Relaxed structures from a DFT study of B on Ga's site at the threading mixed (a+c) dislocation in GaN (P63mc)

They can include metastable forms and reference structures, such as a clean host or a free molecule. Learned potentials proposed many of the starting structures, and made any amorphous part.

The defect in the perfect supercell (BGa335N336), relaxed in r2SCAN:
672
Lattice="17.5099 -19.2996 0 20.6935 19.2996 0 0 0 10.3674" pbc="T T T"
N 17.51 -17.462 1.67
N 15.918 -14.716 1.942
N 19.101 -14.716 1.942
N 22.279 -14.709 1.95
N 11.147 -11.95 1.949
N 14.335 -11.959 1.948
N 17.51 -11.958 1.95
N 20.685 -11.959 1.947
N 23.872 -11.951 1.949
N 9.553 -9.191 1.949
N 12.739 -9.197 1.948
N 15.92 -9.197 1.949
N 19.099 -9.197 1.949
N 22.28 -9.198 1.948
N 25.466 -9.192 1.949
N 7.958 -6.431 1.949
N 11.144 -6.436 1.949
N 14.327 -6.437 1.949
N 17.509 -6.438 1.949
N 20.692 -6.438 1.949
N 23.875 -6.437 1.948
N 27.061 -6.433 1.948
N 30.246 -6.43 1.949
N 6.363 -3.672 1.949
N 9.548 -3.676 1.949
N 12.733 -3.678 1.948
N 15.917 -3.679 1.949
N 19.101 -3.679 1.948
N 22.285 -3.679 1.948
N 25.47 -3.677 1.949
N 28.656 -3.675 1.949
N 31.841 -3.671 1.949
N 1.583 -0.913 1.942
N 4.767 -0.914 1.949
N 7.953 -0.918 1.949
N 11.138 -0.92 1.948
N 14.324 -0.92 1.948
N 17.509 -0.921 1.948
N 20.694 -0.921 1.948
N 23.879 -0.92 1.948
N 27.065 -0.919 1.949
N 30.251 -0.917 1.949
N 33.437 -0.914 1.95
N 36.621 -0.913 1.942
N 3.174 1.843 1.941
N 6.353 1.836 1.947
N 9.542 1.837 1.948
N 12.729 1.837 1.948
N 15.916 1.837 1.948
N 19.102 1.838 1.948
N 22.287 1.838 1.948
N 25.474 1.838 1.948
N 28.661 1.837 1.948
N 31.85 1.837 1.948
N 35.03 1.843 1.942
N 7.953 4.593 1.948
N 11.139 4.595 1.948
N 14.324 4.595 1.948
N 17.509 4.596 1.948
N 20.694 4.596 1.948
N 23.88 4.596 1.948
N 27.065 4.595 1.949
N 30.25 4.594 1.949
N 33.434 4.592 1.95
N 9.548 7.351 1.948
N 12.733 7.354 1.948
N 15.918 7.354 1.948
N 19.102 7.355 1.948
N 22.286 7.355 1.948
N 25.471 7.354 1.949
N 28.655 7.353 1.949
N 11.142 10.11 1.948
N 14.327 10.114 1.948
N 17.511 10.114 1.948
N 20.694 10.114 1.948
N 23.878 10.113 1.949
N 27.061 10.113 1.949
N 15.921 12.875 1.948
N 19.103 12.873 1.948
N 22.285 12.873 1.948
N 25.467 12.874 1.948
N 17.516 15.637 1.947
N 20.694 15.631 1.95
N 23.872 15.637 1.947
Ga 17.51 -15.664 2.512
Ga 1.557 0.939 2.511
Ga 36.647 0.94 2.512
Ga 14.33 -15.626 2.592
Ga 20.689 -15.626 2.592
Ga 12.739 -12.87 2.587
Ga 15.923 -12.883 2.587
Ga 19.096 -12.883 2.587
Ga 22.281 -12.871 2.587
Ga 11.144 -10.112 2.587
Ga 14.33 -10.119 2.586
Ga 17.509 -10.119 2.587
Ga 20.689 -10.12 2.586
Ga 23.874 -10.113 2.587
Ga 27.06 -10.11 2.587
Ga 9.55 -7.352 2.587
Ga 12.735 -7.358 2.586
Ga 15.918 -7.358 2.587
Ga 19.101 -7.359 2.587
Ga 22.283 -7.358 2.586
Ga 25.469 -7.354 2.587
Ga 28.654 -7.351 2.587
Ga 4.769 -4.587 2.586
Ga 7.955 -4.593 2.587
Ga 11.141 -4.597 2.587
Ga 14.325 -4.598 2.587
Ga 17.509 -4.599 2.587
Ga 20.693 -4.599 2.587
Ga 23.877 -4.598 2.587
Ga 27.063 -4.595 2.587
Ga 30.249 -4.591 2.587
Ga 3.173 -1.825 2.587
Ga 6.359 -1.834 2.587
Ga 9.545 -1.838 2.587
Ga 12.731 -1.839 2.587
Ga 15.916 -1.84 2.587
Ga 19.101 -1.84 2.587
Ga 22.286 -1.84 2.587
Ga 25.472 -1.839 2.587
Ga 28.658 -1.836 2.587
Ga 31.844 -1.833 2.587
Ga 35.031 -1.825 2.587
Ga 4.759 0.922 2.587
Ga 7.948 0.92 2.586
Ga 11.136 0.919 2.586
Ga 14.323 0.918 2.586
Ga 17.509 0.918 2.587
Ga 20.694 0.918 2.587
Ga 23.88 0.919 2.587
Ga 27.067 0.919 2.586
Ga 30.255 0.921 2.586
Ga 33.445 0.923 2.587
Ga 6.361 3.674 2.587
Ga 9.546 3.675 2.587
Ga 12.731 3.676 2.587
Ga 15.917 3.676 2.587
Ga 19.102 3.676 2.587
Ga 22.287 3.676 2.587
Ga 25.472 3.676 2.587
Ga 28.657 3.676 2.587
Ga 31.842 3.675 2.587
Ga 7.955 6.431 2.587
Ga 11.141 6.433 2.587
Ga 14.325 6.434 2.587
Ga 17.51 6.435 2.587
Ga 20.694 6.435 2.587
Ga 23.879 6.434 2.587
Ga 27.063 6.434 2.587
Ga 30.248 6.432 2.587
Ga 12.735 9.193 2.587
Ga 15.919 9.193 2.587
Ga 19.102 9.194 2.587
Ga 22.286 9.193 2.587
Ga 25.469 9.193 2.587
Ga 28.653 9.191 2.587
Ga 14.33 11.953 2.586
Ga 17.512 11.953 2.587
Ga 20.694 11.953 2.587
Ga 23.877 11.952 2.587
Ga 27.058 11.952 2.587
Ga 15.925 14.714 2.586
Ga 19.103 14.711 2.587
Ga 22.285 14.711 2.587
Ga 20.694 17.466 2.592
N 14.333 -15.627 4.546
N 17.51 -15.644 4.482
N 20.687 -15.628 4.546
N 12.738 -12.87 4.54
N 15.922 -12.882 4.543
N 19.097 -12.882 4.542
N 22.281 -12.871 4.54
N 11.144 -10.112 4.541
N 14.329 -10.119 4.541
N 17.509 -10.118 4.541
N 20.69 -10.119 4.541
N 23.875 -10.113 4.541
N 27.06 -10.11 4.54
N 9.549 -7.352 4.541
N 12.735 -7.357 4.541
N 15.918 -7.358 4.541
N 19.101 -7.358 4.541
N 22.284 -7.358 4.541
N 25.469 -7.354 4.54
N 28.654 -7.351 4.54
N 4.769 -4.588 4.541
N 7.955 -4.593 4.541
N 11.14 -4.597 4.54
N 14.325 -4.598 4.54
N 17.509 -4.599 4.54
N 20.693 -4.599 4.54
N 23.878 -4.598 4.54
N 27.063 -4.595 4.54
N 30.249 -4.592 4.541
N 3.173 -1.827 4.542
N 6.36 -1.834 4.54
N 9.545 -1.837 4.54
N 12.731 -1.839 4.54
N 15.916 -1.84 4.54
N 19.101 -1.84 4.54
N 22.287 -1.84 4.54
N 25.472 -1.838 4.54
N 28.658 -1.836 4.541
N 31.844 -1.833 4.541
N 35.031 -1.826 4.542
N 1.574 0.929 4.481
N 4.76 0.923 4.542
N 7.949 0.92 4.54
N 11.137 0.919 4.54
N 14.323 0.919 4.54
N 17.509 0.918 4.54
N 20.694 0.918 4.54
N 23.88 0.919 4.54
N 27.067 0.92 4.54
N 30.255 0.921 4.541
N 33.443 0.923 4.542
N 36.63 0.93 4.482
N 6.362 3.674 4.54
N 9.547 3.676 4.54
N 12.732 3.676 4.54
N 15.917 3.676 4.54
N 19.102 3.676 4.54
N 22.287 3.676 4.54
N 25.472 3.676 4.54
N 28.657 3.676 4.541
N 31.841 3.675 4.54
N 7.956 6.431 4.54
N 11.141 6.433 4.54
N 14.326 6.434 4.54
N 17.51 6.434 4.54
N 20.694 6.435 4.54
N 23.878 6.434 4.54
N 27.063 6.434 4.54
N 30.247 6.433 4.541
N 12.736 9.192 4.54
N 15.919 9.193 4.54
N 19.102 9.193 4.54
N 22.286 9.193 4.54
N 25.469 9.192 4.54
N 28.652 9.191 4.541
N 14.33 11.952 4.54
N 17.512 11.952 4.541
N 20.694 11.952 4.54
N 23.876 11.952 4.541
N 27.058 11.951 4.541
N 15.925 14.713 4.541
N 19.104 14.711 4.54
N 22.284 14.71 4.54
N 20.694 17.47 4.546
Ga 17.51 -17.461 5.154
Ga 15.936 -14.723 5.174
Ga 19.083 -14.723 5.174
Ga 22.279 -14.708 5.179
Ga 14.332 -11.958 5.181
Ga 17.51 -11.956 5.179
Ga 20.687 -11.958 5.18
Ga 23.873 -11.951 5.179
Ga 11.146 -11.95 5.179
Ga 9.552 -9.191 5.179
Ga 12.738 -9.196 5.179
Ga 15.919 -9.197 5.179
Ga 19.1 -9.197 5.179
Ga 22.281 -9.197 5.179
Ga 25.467 -9.192 5.179
Ga 7.958 -6.431 5.179
Ga 11.143 -6.436 5.179
Ga 14.326 -6.437 5.179
Ga 17.509 -6.438 5.179
Ga 20.692 -6.438 5.179
Ga 23.876 -6.437 5.179
Ga 27.061 -6.433 5.179
Ga 30.246 -6.43 5.179
Ga 6.363 -3.672 5.179
Ga 9.548 -3.676 5.179
Ga 12.733 -3.678 5.179
Ga 15.917 -3.679 5.179
Ga 19.101 -3.679 5.179
Ga 22.285 -3.679 5.179
Ga 25.47 -3.677 5.179
Ga 28.656 -3.675 5.179
Ga 31.841 -3.672 5.179
Ga 1.585 -0.894 5.173
Ga 4.768 -0.915 5.179
Ga 7.953 -0.918 5.179
Ga 11.139 -0.919 5.179
Ga 14.324 -0.92 5.179
Ga 17.509 -0.921 5.178
Ga 20.694 -0.921 5.178
Ga 23.879 -0.92 5.179
Ga 27.065 -0.919 5.179
Ga 30.251 -0.917 5.179
Ga 33.435 -0.914 5.179
Ga 36.619 -0.894 5.174
Ga 3.159 1.831 5.173
Ga 6.355 1.837 5.18
Ga 9.543 1.837 5.179
Ga 12.73 1.837 5.178
Ga 15.916 1.838 5.178
Ga 19.102 1.838 5.178
Ga 22.287 1.838 5.178
Ga 25.473 1.838 5.179
Ga 28.66 1.838 5.179
Ga 31.849 1.838 5.18
Ga 35.045 1.832 5.174
Ga 7.954 4.593 5.179
Ga 11.139 4.595 5.179
Ga 14.324 4.595 5.178
Ga 17.509 4.596 5.178
Ga 20.694 4.596 5.178
Ga 23.879 4.596 5.179
Ga 27.064 4.595 5.179
Ga 30.249 4.594 5.179
Ga 33.434 4.592 5.179
Ga 9.548 7.351 5.179
Ga 12.733 7.354 5.178
Ga 15.918 7.354 5.178
Ga 19.102 7.354 5.178
Ga 22.286 7.354 5.179
Ga 25.471 7.354 5.179
Ga 28.655 7.353 5.179
Ga 11.142 10.11 5.179
Ga 14.327 10.113 5.179
Ga 17.511 10.113 5.179
Ga 20.694 10.113 5.179
Ga 23.878 10.113 5.179
Ga 27.061 10.112 5.179
Ga 15.921 12.874 5.179
Ga 19.103 12.872 5.179
Ga 22.285 12.872 5.179
Ga 25.467 12.873 5.179
Ga 17.516 15.635 5.18
Ga 20.694 15.63 5.178
Ga 23.872 15.634 5.18
N 17.51 -17.462 7.086
N 15.944 -14.729 7.141
N 19.076 -14.729 7.141
N 22.276 -14.71 7.131
N 11.148 -11.951 7.133
N 14.336 -11.962 7.135
N 17.51 -11.957 7.132
N 20.683 -11.962 7.135
N 23.871 -11.952 7.133
N 9.553 -9.191 7.133
N 12.74 -9.198 7.133
N 15.92 -9.198 7.133
N 19.099 -9.198 7.133
N 22.279 -9.199 7.133
N 25.466 -9.193 7.133
N 7.958 -6.431 7.133
N 11.144 -6.436 7.133
N 14.327 -6.437 7.133
N 17.509 -6.438 7.133
N 20.692 -6.438 7.133
N 23.875 -6.437 7.133
N 27.061 -6.433 7.133
N 30.246 -6.43 7.133
N 6.363 -3.671 7.133
N 9.548 -3.676 7.133
N 12.733 -3.678 7.132
N 15.917 -3.679 7.132
N 19.101 -3.679 7.132
N 22.285 -3.679 7.132
N 25.47 -3.678 7.133
N 28.656 -3.675 7.133
N 31.841 -3.671 7.133
N 1.584 -0.885 7.141
N 4.768 -0.915 7.132
N 7.952 -0.918 7.133
N 11.138 -0.92 7.132
N 14.324 -0.92 7.132
N 17.509 -0.921 7.132
N 20.694 -0.921 7.132
N 23.879 -0.92 7.132
N 27.065 -0.919 7.133
N 30.252 -0.917 7.133
N 33.436 -0.914 7.132
N 36.62 -0.885 7.141
N 3.15 1.828 7.141
N 6.35 1.836 7.135
N 9.541 1.836 7.133
N 12.729 1.837 7.133
N 15.916 1.837 7.132
N 19.102 1.838 7.132
N 22.287 1.838 7.132
N 25.474 1.837 7.133
N 28.663 1.837 7.133
N 31.854 1.837 7.135
N 35.054 1.828 7.141
N 7.952 4.592 7.133
N 11.138 4.594 7.132
N 14.324 4.595 7.132
N 17.509 4.596 7.132
N 20.694 4.596 7.132
N 23.88 4.596 7.132
N 27.065 4.595 7.133
N 30.251 4.593 7.133
N 33.437 4.59 7.131
N 9.547 7.351 7.133
N 12.733 7.354 7.132
N 15.917 7.355 7.132
N 19.102 7.355 7.132
N 22.286 7.355 7.132
N 25.471 7.354 7.133
N 28.656 7.353 7.133
N 11.142 10.11 7.132
N 14.327 10.114 7.133
N 17.511 10.114 7.133
N 20.694 10.114 7.133
N 23.878 10.114 7.133
N 27.061 10.113 7.133
N 15.922 12.876 7.133
N 19.103 12.874 7.133
N 22.285 12.874 7.133
N 25.466 12.876 7.133
N 17.517 15.64 7.135
N 20.694 15.634 7.13
N 23.871 15.64 7.135
Ga 17.51 -15.682 7.82
Ga 14.335 -15.628 7.764
Ga 20.685 -15.629 7.764
Ga 12.74 -12.872 7.772
Ga 15.928 -12.889 7.771
Ga 19.092 -12.889 7.771
Ga 22.28 -12.873 7.771
Ga 11.145 -10.113 7.771
Ga 14.331 -10.122 7.772
Ga 17.509 -10.121 7.771
Ga 20.688 -10.122 7.772
Ga 23.874 -10.114 7.771
Ga 27.059 -10.11 7.771
Ga 9.55 -7.352 7.771
Ga 12.736 -7.358 7.771
Ga 15.918 -7.359 7.771
Ga 19.1 -7.359 7.771
Ga 22.283 -7.359 7.771
Ga 25.468 -7.354 7.771
Ga 28.654 -7.351 7.771
Ga 4.768 -4.584 7.772
Ga 7.955 -4.592 7.771
Ga 11.141 -4.597 7.771
Ga 14.325 -4.599 7.771
Ga 17.509 -4.599 7.771
Ga 20.693 -4.599 7.771
Ga 23.877 -4.598 7.771
Ga 27.063 -4.595 7.771
Ga 30.249 -4.591 7.771
Ga 3.169 -1.818 7.771
Ga 6.358 -1.833 7.771
Ga 9.545 -1.837 7.771
Ga 12.731 -1.839 7.77
Ga 15.916 -1.84 7.77
Ga 19.101 -1.84 7.77
Ga 22.286 -1.84 7.77
Ga 25.472 -1.839 7.771
Ga 28.659 -1.836 7.771
Ga 31.846 -1.832 7.771
Ga 35.034 -1.818 7.771
Ga 1.541 0.948 7.819
Ga 4.751 0.922 7.771
Ga 7.945 0.92 7.771
Ga 11.135 0.919 7.771
Ga 14.322 0.918 7.77
Ga 17.509 0.918 7.77
Ga 20.694 0.918 7.77
Ga 23.881 0.919 7.771
Ga 27.068 0.919 7.771
Ga 30.258 0.921 7.772
Ga 33.452 0.922 7.771
Ga 36.662 0.948 7.819
Ga 6.359 3.674 7.771
Ga 9.545 3.675 7.771
Ga 12.731 3.676 7.77
Ga 15.916 3.676 7.77
Ga 19.102 3.676 7.77
Ga 22.287 3.676 7.77
Ga 25.472 3.676 7.771
Ga 28.658 3.676 7.771
Ga 31.844 3.675 7.772
Ga 7.955 6.431 7.771
Ga 11.14 6.433 7.771
Ga 14.325 6.434 7.77
Ga 17.51 6.435 7.771
Ga 20.694 6.435 7.771
Ga 23.879 6.435 7.771
Ga 27.063 6.434 7.771
Ga 30.248 6.432 7.771
Ga 12.735 9.193 7.771
Ga 15.919 9.194 7.771
Ga 19.102 9.194 7.771
Ga 22.286 9.194 7.771
Ga 25.469 9.193 7.771
Ga 28.653 9.192 7.771
Ga 14.33 11.953 7.771
Ga 17.512 11.953 7.771
Ga 20.694 11.953 7.771
Ga 23.876 11.953 7.771
Ga 27.058 11.953 7.771
Ga 15.926 14.716 7.772
Ga 19.104 14.713 7.771
Ga 22.283 14.713 7.771
Ga 20.694 17.471 7.764
N 14.331 -15.626 9.714
N 20.688 -15.627 9.714
N 12.741 -12.874 9.724
N 15.94 -12.929 9.726
N 19.079 -12.929 9.726
N 22.278 -12.875 9.724
N 11.145 -10.113 9.724
N 14.335 -10.134 9.726
N 17.509 -10.132 9.726
N 20.684 -10.135 9.726
N 23.874 -10.115 9.724
N 27.06 -10.11 9.724
N 9.549 -7.352 9.724
N 12.736 -7.362 9.725
N 15.918 -7.363 9.725
N 19.1 -7.364 9.725
N 22.282 -7.363 9.725
N 25.469 -7.354 9.724
N 28.656 -7.35 9.724
N 4.759 -4.574 9.726
N 7.951 -4.59 9.725
N 11.139 -4.597 9.725
N 14.324 -4.6 9.724
N 17.509 -4.601 9.724
N 20.693 -4.601 9.724
N 23.878 -4.599 9.724
N 27.065 -4.594 9.724
N 30.253 -4.589 9.725
N 3.141 -1.787 9.726
N 6.348 -1.827 9.725
N 9.541 -1.836 9.725
N 12.729 -1.839 9.724
N 15.916 -1.84 9.724
N 19.101 -1.841 9.724
N 22.287 -1.84 9.724
N 25.474 -1.838 9.724
N 28.663 -1.834 9.725
N 31.856 -1.826 9.725
N 35.063 -1.787 9.726
N 4.71 0.93 9.726
N 7.933 0.922 9.726
N 11.131 0.919 9.725
N 14.321 0.918 9.724
N 17.508 0.918 9.724
N 20.695 0.918 9.724
N 23.882 0.919 9.724
N 27.072 0.92 9.725
N 30.271 0.923 9.726
N 33.493 0.931 9.726
N 6.356 3.674 9.724
N 9.544 3.675 9.724
N 12.731 3.676 9.724
N 15.916 3.676 9.724
N 19.102 3.677 9.724
N 22.287 3.677 9.724
N 25.473 3.676 9.724
N 28.659 3.676 9.724
N 31.847 3.675 9.724
N 7.954 6.43 9.725
N 11.14 6.433 9.724
N 14.325 6.434 9.724
N 17.51 6.435 9.724
N 20.694 6.435 9.724
N 23.879 6.435 9.724
N 27.064 6.434 9.724
N 30.249 6.432 9.725
N 12.736 9.194 9.724
N 15.919 9.194 9.724
N 19.102 9.194 9.724
N 22.286 9.194 9.724
N 25.469 9.193 9.724
N 28.652 9.192 9.725
N 14.333 11.957 9.725
N 17.513 11.954 9.724
N 20.694 11.955 9.724
N 23.875 11.954 9.724
N 27.055 11.956 9.725
N 15.935 14.726 9.726
N 19.106 14.716 9.724
N 22.282 14.715 9.724
N 20.694 17.468 9.714
N 17.51 -15.895 9.807
N 1.357 1.054 9.806
N 36.847 1.054 9.807
B 17.51 -17.462 10.357
Ga 15.948 -14.785 10.364
Ga 19.072 -14.785 10.364
Ga 22.274 -14.712 10.363
Ga 11.149 -11.952 10.363
Ga 14.345 -11.98 10.362
Ga 17.51 -11.974 10.365
Ga 20.674 -11.98 10.361
Ga 23.87 -11.953 10.363
Ga 9.553 -9.191 10.362
Ga 12.742 -9.203 10.362
Ga 15.921 -9.204 10.363
Ga 19.098 -9.204 10.363
Ga 22.277 -9.204 10.362
Ga 25.466 -9.193 10.362
Ga 7.957 -6.43 10.362
Ga 11.144 -6.437 10.362
Ga 14.327 -6.44 10.362
Ga 17.509 -6.44 10.363
Ga 20.691 -6.44 10.362
Ga 23.874 -6.439 10.362
Ga 27.061 -6.433 10.362
Ga 30.248 -6.428 10.362
Ga 6.359 -3.667 10.363
Ga 9.547 -3.676 10.362
Ga 12.732 -3.679 10.362
Ga 15.917 -3.68 10.362
Ga 19.101 -3.68 10.362
Ga 22.285 -3.679 10.362
Ga 25.47 -3.678 10.362
Ga 28.658 -3.674 10.363
Ga 31.846 -3.666 10.363
Ga 1.537 -0.854 10.363
Ga 4.753 -0.906 10.364
Ga 7.947 -0.917 10.363
Ga 11.136 -0.92 10.362
Ga 14.323 -0.921 10.362
Ga 17.509 -0.921 10.362
Ga 20.694 -0.921 10.362
Ga 23.88 -0.92 10.362
Ga 27.067 -0.919 10.362
Ga 30.258 -0.915 10.363
Ga 33.451 -0.905 10.365
Ga 36.667 -0.853 10.364
Ga 6.33 1.837 10.361
Ga 9.534 1.837 10.362
Ga 12.727 1.837 10.362
Ga 15.915 1.837 10.362
Ga 19.102 1.838 10.362
Ga 22.288 1.838 10.362
Ga 25.476 1.838 10.362
Ga 28.669 1.837 10.362
Ga 31.874 1.838 10.361
Ga 3.099 1.853 10.363
Ga 35.104 1.853 10.364
Ga 7.951 4.591 10.362
Ga 11.138 4.594 10.362
Ga 14.324 4.595 10.362
Ga 17.509 4.596 10.362
Ga 20.694 4.596 10.362
Ga 23.88 4.596 10.362
Ga 27.066 4.595 10.362
Ga 30.252 4.593 10.363
Ga 33.439 4.589 10.364
Ga 9.547 7.351 10.362
Ga 12.733 7.354 10.362
Ga 15.918 7.355 10.362
Ga 19.102 7.355 10.362
Ga 22.287 7.355 10.362
Ga 25.471 7.354 10.362
Ga 28.656 7.353 10.362
Ga 11.142 10.111 10.362
Ga 14.328 10.116 10.362
Ga 17.511 10.115 10.362
Ga 20.694 10.115 10.362
Ga 23.878 10.115 10.362
Ga 27.06 10.115 10.362
Ga 15.925 12.882 10.362
Ga 19.103 12.876 10.362
Ga 22.285 12.876 10.363
Ga 25.463 12.881 10.362
Ga 20.694 15.637 10.363
Ga 17.529 15.657 10.361
Ga 23.859 15.656 10.361
